Relaxed crystal structures

Mg3HgS4 (P-43m), relaxed in PBE0:
{"group": "P-43m", "cell": {"a": 5.722}, "sites": [["Mg", "3c", 0, 0.5, 0.5], ["Hg", "1a", 0, 0, 0], ["S", "4e", 0.2579, 0.2579, 0.2579]]}
